Relaxed structures from a DFT study of NH adsorbed on Cu(111)

They can include metastable forms and reference structures, such as a clean host or a free molecule. Learned potentials proposed many of the starting structures, and made any amorphous part.

A slab (Cu64HN), relaxed in rev-vdW-DF2 with the first 32 atoms held:
66
Lattice="10.2041 0 0 -5.102 8.837 0 0 0 22.5" pbc="T T F"
Cu 1.276 0.736 6
Cu 3.826 0.736 6
Cu 6.378 0.736 6
Cu 8.929 0.736 6
Cu 0 2.946 6
Cu 2.551 2.946 6
Cu 5.102 2.946 6
Cu 7.653 2.946 6
Cu -1.276 5.155 6
Cu 1.275 5.155 6
Cu 3.826 5.155 6
Cu 6.378 5.155 6
Cu -2.551 7.364 6
Cu 0 7.364 6
Cu 2.551 7.364 6
Cu 5.102 7.364 6
Cu 0 0 8.083
Cu 2.551 0 8.083
Cu 5.102 0 8.083
Cu 7.653 0 8.083
Cu -1.276 2.209 8.083
Cu 1.275 2.209 8.083
Cu 3.826 2.209 8.083
Cu 6.378 2.209 8.083
Cu -2.551 4.418 8.083
Cu 0 4.418 8.083
Cu 2.551 4.418 8.083
Cu 5.102 4.418 8.083
Cu -3.827 6.628 8.083
Cu -1.276 6.628 8.083
Cu 1.276 6.628 8.083
Cu 3.826 6.628 8.083
Cu 5.075 1.489 10.143
Cu 7.635 1.487 10.144
Cu 6.351 3.701 10.132
Cu -2.581 5.903 10.132
Cu -0.022 5.898 10.144
Cu 2.528 5.901 10.148
Cu 5.082 5.902 10.13
Cu -1.304 8.114 10.143
Cu 1.25 8.114 10.148
Cu 3.806 8.114 10.148
Cu -0.013 1.49 10.166
Cu 2.519 1.49 10.157
Cu -1.276 3.681 10.178
Cu 1.253 3.683 10.166
Cu 3.782 3.689 10.176
Cu -3.856 8.134 10.176
Cu 3.825 0.736 12.184
Cu 8.865 0.731 12.191
Cu 6.346 0.755 12.214
Cu 5.094 2.966 12.197
Cu 7.597 2.968 12.201
Cu -1.325 5.19 12.201
Cu 1.247 5.21 12.191
Cu 3.813 5.193 12.197
Cu 6.345 5.172 12.21
Cu -2.575 7.359 12.197
Cu -0.033 7.38 12.214
Cu 2.516 7.383 12.214
Cu 5.061 7.355 12.197
Cu 1.234 0.659 12.303
Cu -0.106 3.005 12.323
Cu 2.596 3.018 12.303
N 1.256 2.219 13.383
H 1.261 2.217 14.407

A slab (Cu64HN), relaxed in rev-vdW-DF2 with the first 32 atoms held:
66
Lattice="10.2041 0 0 -5.102 8.837 0 0 0 22.5" pbc="T T F"
Cu 1.276 0.736 6
Cu 3.826 0.736 6
Cu 6.378 0.736 6
Cu 8.929 0.736 6
Cu 0 2.946 6
Cu 2.551 2.946 6
Cu 5.102 2.946 6
Cu 7.653 2.946 6
Cu -1.276 5.155 6
Cu 1.275 5.155 6
Cu 3.826 5.155 6
Cu 6.378 5.155 6
Cu -2.551 7.364 6
Cu 0 7.364 6
Cu 2.551 7.364 6
Cu 5.102 7.364 6
Cu 0 0 8.083
Cu 2.551 0 8.083
Cu 5.102 0 8.083
Cu 7.653 0 8.083
Cu -1.276 2.209 8.083
Cu 1.275 2.209 8.083
Cu 3.826 2.209 8.083
Cu 6.378 2.209 8.083
Cu -2.551 4.418 8.083
Cu 0 4.418 8.083
Cu 2.551 4.418 8.083
Cu 5.102 4.418 8.083
Cu -3.827 6.628 8.083
Cu -1.276 6.628 8.083
Cu 1.276 6.628 8.083
Cu 3.826 6.628 8.083
Cu 5.08 1.487 10.149
Cu 7.629 1.487 10.149
Cu 6.356 3.703 10.137
Cu -2.568 5.902 10.143
Cu 5.072 5.902 10.139
Cu -3.85 8.124 10.139
Cu -1.303 8.112 10.137
Cu 1.253 8.117 10.149
Cu 3.807 8.113 10.138
Cu -0.026 1.501 10.168
Cu 2.529 1.507 10.165
Cu -1.279 3.687 10.167
Cu 1.253 3.696 10.154
Cu 3.787 3.687 10.165
Cu -0.004 5.894 10.166
Cu 2.515 5.902 10.167
Cu 1.243 0.712 12.195
Cu 3.811 0.744 12.201
Cu 8.88 0.739 12.196
Cu 6.346 0.757 12.222
Cu 5.09 2.958 12.201
Cu 7.604 2.961 12.198
Cu -1.337 5.193 12.197
Cu 3.833 5.199 12.195
Cu 6.347 5.172 12.208
Cu -2.579 7.385 12.208
Cu -0.036 7.404 12.198
Cu 2.526 7.409 12.196
Cu 5.074 7.383 12.205
Cu -0.097 2.909 12.324
Cu 2.576 2.933 12.315
Cu 1.261 5.262 12.323
N 1.234 3.711 13.414
H 1.239 3.709 14.439
